Relaxed structures: Pna21 MgSiN2(100) on Pmc21 AlGaN2(010) [wurtzite (10-10)]

1 cell of MgSiN2(100) on 2 of AlGaN2(010), with [001] along [001]; the film is strained by +2.3% and −2.5% in the plane and +0.7% along its normal. The learned potential PET-MAD placed the film on the substrate, for up to three pairs of terminations. DFT then relaxed up to 6 Å on each side of the interface, with the rest of the substrate held and the rest of the film rigid, and the same atoms of each slab alone.

The strained slab of Pna21 MgSiN2(100) alone (14 Mg, 28 N and 14 Si atoms), relaxed in r2SCAN+rVV10:
56
Lattice="0 5.0877 0 -6.2829 0 0 0 0 30.24" pbc="T T F"
N -3.025 2.012 6.62
Mg -3.145 0.019 6.659
N -0.187 1.694 6.975
Si -0.068 0.076 7.185
N -1.431 4.236 7.405
Si -1.672 2.458 7.479
Mg -4.691 2.47 7.551
N -4.879 4.562 7.756
N -1.741 2.074 9.246
Mg -1.618 5.035 9.406
Si -4.706 5.073 9.473
N -4.54 1.711 9.55
N -3.339 4.252 10.103
Si -3.139 2.507 10.185
Mg -0.016 2.477 10.276
N -6.114 4.6 10.4
N -2.97 2.056 11.877
Mg -3.168 5.02 11.999
Si -0.01 5.062 12.095
N -0.195 1.712 12.202
N -1.406 4.259 12.738
Si -1.585 2.519 12.846
Mg -4.71 2.478 12.937
N -4.904 4.596 13.06
N -1.763 2.051 14.528
Mg -1.567 5.024 14.651
Si -4.726 5.063 14.743
N -4.548 1.715 14.849
N -3.333 4.256 15.386
Si -3.152 2.519 15.493
Mg -0.028 2.475 15.59
N -6.11 4.599 15.711
N -2.97 2.056 17.176
Mg -3.168 5.02 17.298
Si -0.01 5.062 17.394
N -0.195 1.712 17.501
N -1.406 4.259 18.037
Si -1.585 2.519 18.145
Mg -4.71 2.478 18.236
N -4.904 4.596 18.359
N -1.767 2.054 19.837
Si -4.739 5.048 20.048
Mg -1.579 5.024 19.96
N -4.54 1.704 20.132
N -3.337 4.255 20.682
Mg -6.263 2.487 20.822
Si -3.175 2.532 20.762
N -6.138 4.616 20.989
N -3.003 2.028 22.484
Mg -3.191 5.022 22.681
N -0.169 1.7 22.825
Si -6.206 5.009 22.756
Si -1.531 2.628 23.046
N -1.411 4.245 23.262
Mg -4.741 2.579 23.569
N -4.856 4.571 23.619
